Relaxed surfaces of CsTbMgTe3 (Cmcm)

Miller indices refer to the conventional cell with roughly a = 4.5 Å, b = 17.0 Å, c = 11.9 Å. A slab's termination, or an adsorbate's site, needn't be the most stable one. Unless it was free, the lattice is the bulk crystal's, which may come from another functional.

A (010) slab (4 Cs, 4 Mg, 4 Tb and 12 Te atoms), relaxed in r2SCAN+rVV10:
24
Lattice="4.5114 0 0 0 11.8453 0 0 0 33.3171" pbc="T T F"
Cs 0 8.884 8.579
Te 2.256 6.556 10.432
Te 2.256 11.212 10.432
Te 0 2.961 11.386
Mg 2.256 8.884 11.928
Tb 0 0.05 12.49
Tb 0 5.873 12.49
Mg 2.256 2.961 13.04
Te 0 8.884 13.538
Te 2.256 0.617 14.529
Te 2.256 5.306 14.529
Cs 2.256 8.884 16.603
Cs 0 2.961 16.714
Te 0 6.54 18.788
Te 0 11.228 18.788
Te 2.256 2.961 19.78
Mg 0 8.884 20.278
Tb 2.256 5.972 20.827
Tb 2.256 11.795 20.827
Mg 0 2.961 21.389
Te 2.256 8.884 21.931
Te 0 0.633 22.885
Te 0 5.289 22.885
Cs 2.256 2.961 24.738

A (010) slab (4 Cs, 4 Mg, 4 Tb and 12 Te atoms), relaxed in r2SCAN+rVV10:
24
Lattice="4.5114 0 0 0 11.8453 0 0 0 32.9377" pbc="T T F"
Cs 0 2.961 8.639
Te 0 6.393 10.216
Te 0 11.375 10.216
Te 2.256 2.961 11.43
Mg 0 8.884 11.358
Tb 2.256 5.938 12.314
Tb 2.256 11.83 12.314
Mg 0 2.961 13.109
Te 2.256 8.884 13.134
Te 0 0.573 14.42
Te 0 5.35 14.42
Cs 0 8.884 16.265
Cs 2.256 2.961 16.672
Te 2.256 6.495 18.518
Te 2.256 11.272 18.518
Te 0 2.961 19.804
Mg 2.256 8.884 19.829
Tb 0 0.016 20.623
Tb 0 5.907 20.623
Te 0 8.884 21.508
Mg 2.256 2.961 21.58
Te 2.256 0.47 22.721
Te 2.256 5.453 22.721
Cs 2.256 8.884 24.299

A (130) slab (6 Cs, 6 Mg, 6 Tb and 18 Te atoms), relaxed in r2SCAN+rVV10 with the first 12 atoms held:
36
Lattice="10.7663 0 0 0 11.8453 0 0 0 26.073" pbc="T T F"
Mg 4.193 8.884 11.699
Cs 8.425 8.884 12.219
Te 1.474 8.884 12.402
Te 5.287 6.521 12.583
Te 5.287 11.247 12.583
Tb 2.259 0 13.036
Tb 2.259 5.923 13.036
Te 9.998 0.598 13.49
Te 9.998 5.324 13.49
Te 3.045 2.961 13.671
Cs 6.86 2.961 13.854
Mg 0.326 2.961 14.374
Mg 6.959 8.884 8.45
Cs 0.411 8.884 8.714
Te 7.988 6.478 8.873
Te 4.24 8.884 8.852
Te 7.988 11.29 8.873
Tb 5.148 0.013 9.715
Tb 5.148 5.91 9.715
Te 5.784 2.961 9.901
Cs 9.651 2.961 9.921
Te 2.091 0.552 9.984
Te 2.091 5.371 9.984
Mg 3.154 2.961 10.793
Mg 1.364 8.884 15.28
Te 2.427 6.475 16.089
Te 2.427 11.293 16.089
Cs 5.634 8.884 16.152
Te 9.501 8.884 16.172
Tb 10.137 5.935 16.358
Tb 10.137 11.833 16.358
Te 7.297 0.556 17.2
Te 0.278 2.961 17.221
Te 7.297 5.367 17.2
Cs 4.108 2.961 17.359
Mg 8.326 2.961 17.623

A (011) slab (6 Cs, 6 Mg, 6 Tb and 18 Te atoms), relaxed in r2SCAN+rVV10:
36
Lattice="4.5114 0 0 0 20.5131 0 0 0 31.652" pbc="T T F"
Mg 0 4.494 8.413
Te 2.256 5.891 8.925
Te 0 2.004 9.39
Te 2.256 11.654 10.287
Tb 2.256 3.431 10.993
Cs 0 8.378 10.964
Tb 0 13.68 11.136
Cs 0 18.711 11.215
Te 2.256 15.669 11.374
Te 0 4.773 12.698
Te 2.256 0.868 12.829
Mg 2.256 11.418 13.012
Mg 0 2.238 13.768
Te 0 12.792 14.031
Te 2.256 8.914 14.147
Te 0 18.477 15.137
Cs 2.256 15.349 15.696
Tb 0 10.253 15.826
Tb 2.256 20.51 15.826
Cs 2.256 5.157 15.956
Te 0 2.029 16.515
Te 2.256 11.592 17.505
Te 0 7.714 17.621
Mg 0 18.268 17.884
Mg 2.256 9.088 18.64
Te 2.256 19.638 18.823
Te 0 15.733 18.954
Te 2.256 4.837 20.278
Cs 0 1.795 20.437
Tb 0 6.826 20.516
Cs 0 12.128 20.688
Tb 2.256 17.075 20.659
Te 2.256 8.852 21.365
Te 0 18.502 22.262
Te 2.256 14.615 22.727
Mg 0 16.012 23.239

A (001) slab (4 Cs, 4 Mg, 4 Tb and 12 Te atoms), relaxed in r2SCAN+rVV10:
24
Lattice="4.5114 0 0 0 16.7474 0 0 0 28.2253" pbc="T T F"
Te 2.256 9.324 8.009
Mg 0 7.877 8.371
Cs 0 12.458 8.698
Te 2.256 14.919 10.302
Te 0 6.291 10.519
Tb 2.256 8.338 11.1
Tb 0 16.663 11.291
Te 2.256 2.037 11.754
Te 0 10.404 11.773
Mg 2.256 0.622 14.101
Cs 0 4.245 14.109
Te 2.256 7.307 14.065
Mg 0 8.996 14.124
Cs 2.256 12.619 14.116
Te 0 15.68 14.16
Te 2.256 2.03 16.453
Te 0 10.411 16.471
Tb 2.256 8.289 16.934
Tb 0 16.712 17.125
Te 2.256 14.665 17.707
Te 0 6.545 17.924
Cs 2.256 4.084 19.527
Mg 2.256 16.25 19.854
Te 0 0.951 20.217

A (010) slab (6 Cs, 6 Mg, 6 Tb and 18 Te atoms), relaxed in r2SCAN+rVV10 with the first 14 atoms held:
36
Lattice="4.5114 0 0 0 11.8453 0 0 0 41.6909" pbc="T T F"
Cs 2.256 8.884 16.564
Cs 0 2.961 16.753
Te 0 6.521 18.776
Te 0 11.247 18.776
Te 2.256 2.961 19.836
Mg 0 8.884 20.182
Tb 2.256 0 20.845
Tb 2.256 5.923 20.845
Mg 0 2.961 21.509
Te 2.256 8.884 21.855
Te 0 0.598 22.915
Te 0 5.324 22.915
Cs 0 8.884 24.937
Cs 2.256 2.961 25.127
Cs 0 8.884 8.575
Te 2.256 6.553 10.43
Te 2.256 11.214 10.43
Te 0 2.961 11.394
Mg 2.256 8.884 11.914
Tb 0 0.05 12.491
Tb 0 5.872 12.491
Mg 2.256 2.961 13.052
Te 0 8.884 13.525
Te 2.256 0.615 14.533
Te 2.256 5.307 14.533
Te 2.256 6.538 27.158
Te 2.256 11.23 27.158
Te 0 2.961 28.166
Mg 2.256 8.884 28.639
Tb 0 5.973 29.2
Tb 0 11.795 29.2
Mg 2.256 2.961 29.776
Te 0 8.884 30.297
Te 2.256 0.631 31.261
Te 2.256 5.292 31.261
Cs 0 2.961 33.116
